Relaxed surfaces of Zn4Se3S (R3m)

Miller indices refer to the conventional cell with roughly a = 4.0 Å, c = 39.3 Å. A slab's termination, or an adsorbate's site, needn't be the most stable one. Unless it was free, the lattice is the bulk crystal's, which may come from another functional.

A (11-20) slab (6 S, 18 Se and 24 Zn atoms), relaxed in r2SCAN+rVV10:
48
Lattice="6.8239 0 0 2.2746 12.8757 0 0 0 23.7894" pbc="T T F"
Se 2.252 5.449 6.731
Se 4.519 8.756 6.705
Se 6.795 12.058 6.719
S 6.85 2.327 7.035
Zn 6.566 0.132 7.439
Zn 4.281 6.489 7.39
Zn 6.557 9.781 7.376
Zn 2.036 3.232 7.571
Zn 1.213 6.248 8.771
Zn 3.506 9.498 8.778
Zn 5.783 12.807 8.796
Zn 5.745 2.994 8.945
Se 8.026 8.697 8.92
S 3.493 2.259 9.041
Se 5.739 5.446 8.966
Se 3.505 11.94 8.962
Se 2.304 5.436 10.845
Se 6.898 11.973 10.846
S 6.894 2.269 10.912
Se 4.597 8.712 10.857
Zn 6.897 9.528 10.941
Zn 2.332 2.98 10.979
Zn 4.596 6.272 10.968
Zn 2.364 12.807 10.962
Zn 5.744 2.98 12.81
Zn 1.184 6.272 12.822
Zn 3.485 9.528 12.848
Zn 5.776 12.807 12.827
S 3.482 2.269 12.878
Se 5.716 5.436 12.944
Se 8.009 8.712 12.932
Se 3.486 11.973 12.943
S 6.905 2.259 14.749
Zn 2.333 2.994 14.844
Se 2.327 5.446 14.823
Se 6.917 11.94 14.828
Se 4.614 8.697 14.87
Zn 4.625 6.248 15.018
Zn 6.918 9.498 15.011
Zn 2.371 12.807 14.993
Zn 5.448 3.232 16.219
Zn 3.154 0.132 16.35
Zn 7.693 6.489 16.399
Zn 3.145 9.781 16.413
S 3.438 2.327 16.754
Se 5.664 5.449 17.058
Se 7.931 8.756 17.084
Se 3.383 12.058 17.07

A (1 0 -1 16) slab (6 S, 18 Se and 24 Zn atoms), relaxed in r2SCAN+rVV10 with the first 16 atoms held:
48
Lattice="3.9398 0 0 0 22.2916 0 0 0 23.9583" pbc="T T F"
Se 1.97 4.15 10.948
Zn 0 5.569 10.911
S 1.97 9.697 10.984
Se 1.97 15.223 11.05
Zn 0 16.639 11.018
Se 1.97 20.832 10.999
Zn 0 22.248 10.967
Zn 0 11.025 11.076
Zn 1.97 2.742 12.938
Se 0 6.935 12.919
Zn 1.97 8.354 12.882
Se 0 1.326 12.97
S 0 12.482 12.955
Zn 1.97 13.81 13.047
Se 0 18.009 13.021
Zn 1.97 19.424 12.989
Se 1.97 20.695 6.813
Se 1.97 9.491 6.895
Se 1.97 15.08 6.857
S 1.97 4.273 7.046
Zn 0 21.844 7.445
Zn 0 10.641 7.524
Zn 0 16.226 7.491
Zn 0 5.27 7.612
Zn 1.97 2.84 8.853
Zn 1.97 19.487 8.919
Se 0 1.389 8.963
Zn 1.97 8.33 9.037
Zn 1.97 13.882 8.971
Se 0 18.045 9.029
S 0 7.016 9.095
Se 0 12.441 9.084
Se 1.97 4.179 14.914
Se 1.97 9.784 14.863
S 1.97 15.243 14.893
Zn 0 5.622 15.017
Zn 0 11.226 14.951
Zn 0 16.549 15.018
Se 1.97 20.812 15.001
Zn 0 22.266 15.069
Zn 1.97 7.997 16.436
Zn 1.97 13.563 16.424
Zn 1.97 18.875 16.426
Zn 1.97 2.383 16.476
S 0 17.842 16.93
Se 0 1.248 17.136
Se 0 6.866 17.101
Se 0 12.431 17.069

A (1 0 -1 16) slab (9 S, 27 Se and 36 Zn atoms), relaxed in r2SCAN+rVV10 with the first 24 atoms held:
72
Lattice="3.9398 0 0 0 22.2916 0 0 0 29.8705" pbc="T T F"
Zn 1.97 2.742 12.938
Se 0 6.935 12.919
Zn 1.97 8.354 12.882
Se 0 1.326 12.97
S 0 12.482 12.955
Zn 1.97 13.81 13.047
Se 0 18.009 13.021
Zn 1.97 19.424 12.989
Se 1.97 4.111 14.941
Zn 0 5.527 14.909
Se 1.97 9.72 14.89
Zn 0 11.139 14.853
S 1.97 15.267 14.926
Zn 0 16.596 15.018
Se 1.97 20.794 14.991
Zn 0 22.21 14.96
Zn 1.97 13.924 16.824
Zn 1.97 2.703 16.93
Se 0 6.896 16.911
Zn 1.97 8.312 16.879
Se 0 12.505 16.86
S 0 18.052 16.897
Se 0 1.287 16.962
Zn 1.97 19.381 16.988
Se 1.97 15.058 6.824
Se 1.97 20.662 6.79
Se 1.97 9.442 6.905
S 1.97 4.295 7.051
Zn 0 21.8 7.442
Zn 0 10.595 7.521
Zn 0 16.194 7.482
Zn 0 5.279 7.64
Zn 1.97 2.815 8.819
Se 0 1.367 8.937
Zn 1.97 13.84 8.921
Zn 1.97 19.437 8.884
Se 0 18.001 9.034
S 0 7.009 9.141
Zn 1.97 8.322 9.069
Se 0 12.406 9.066
Se 1.97 4.112 10.927
Se 1.97 20.801 10.949
Zn 0 5.544 10.954
S 1.97 9.726 11.003
Se 1.97 15.173 11.004
Zn 0 16.606 11.045
Zn 0 22.247 10.966
Zn 0 11.041 11.101
Zn 0 11.092 18.846
Zn 0 16.72 18.79
Se 1.97 4.064 18.931
Zn 0 5.502 18.899
Se 1.97 9.652 18.93
Se 1.97 15.289 18.86
S 1.97 20.787 18.885
Zn 0 22.098 18.883
S 0 1.258 20.745
Se 0 12.524 20.831
Se 0 18.121 20.796
Zn 1.97 2.559 20.898
Se 0 6.845 20.943
Zn 1.97 19.556 20.904
Zn 1.97 8.298 21.025
Zn 1.97 13.961 20.953
Zn 0 4.872 22.323
Zn 0 21.915 22.317
Zn 0 10.722 22.39
Zn 0 16.33 22.365
S 1.97 3.838 22.822
Se 1.97 15.205 23.037
Se 1.97 20.797 22.994
Se 1.97 9.601 23.073

A (11-20) slab (9 S, 27 Se and 36 Zn atoms), relaxed in r2SCAN+rVV10 with the first 24 atoms held:
72
Lattice="6.8239 0 0 2.2746 12.8757 0 0 0 29.699" pbc="T T F"
S 3.412 2.322 12.88
Zn 5.687 3.015 12.88
Se 5.687 5.461 12.88
Zn 1.137 6.304 12.88
Se 7.961 8.742 12.88
Zn 3.412 9.586 12.88
Se 3.412 12.023 12.88
Zn 5.687 12.873 12.88
S 6.824 2.322 14.85
Zn 2.275 3.015 14.85
Se 2.275 5.461 14.85
Zn 4.549 6.304 14.85
Se 4.549 8.742 14.85
Zn 6.824 9.586 14.85
Se 6.824 12.023 14.85
Zn 2.275 12.873 14.85
S 3.412 2.322 16.819
Zn 5.687 3.015 16.819
Se 5.687 5.461 16.819
Zn 1.137 6.304 16.819
Se 7.961 8.742 16.819
Zn 3.412 9.586 16.819
Se 3.412 12.023 16.819
Zn 5.687 12.873 16.819
Se 2.182 5.497 6.743
Se 4.444 8.807 6.705
Se 6.705 12.119 6.729
S 6.779 2.385 7.061
Zn 6.482 0.188 7.428
Zn 4.218 6.536 7.376
Zn 6.484 9.834 7.359
Zn 1.971 3.284 7.585
Zn 1.151 6.301 8.787
Zn 3.44 9.544 8.788
Zn 5.707 12.856 8.822
Se 5.678 5.493 8.946
Se 7.957 8.75 8.897
Se 3.426 11.989 8.934
Zn 5.672 3.044 8.978
S 3.422 2.31 9.063
S 6.818 2.317 10.948
Se 2.243 5.494 10.864
Zn 4.536 6.326 10.932
Se 4.526 8.766 10.866
Zn 6.825 9.578 10.906
Se 6.808 12.026 10.873
Zn 2.273 12.857 10.914
Zn 2.248 3.042 10.983
Zn 2.248 3.042 18.716
S 6.818 2.317 18.751
Se 2.243 5.494 18.835
Zn 4.536 6.326 18.767
Se 4.526 8.766 18.833
Zn 6.825 9.578 18.793
Se 6.808 12.026 18.826
Zn 2.273 12.857 18.785
S 3.422 2.31 20.636
Zn 5.672 3.044 20.721
Se 5.678 5.493 20.753
Se 7.957 8.75 20.802
Se 3.426 11.989 20.765
Zn 1.151 6.301 20.912
Zn 3.44 9.544 20.911
Zn 5.707 12.856 20.877
Zn 1.971 3.284 22.114
Zn 6.482 0.188 22.271
Zn 4.218 6.536 22.323
Zn 6.484 9.834 22.34
S 6.779 2.385 22.638
Se 2.182 5.497 22.956
Se 4.444 8.807 22.994
Se 6.705 12.119 22.97
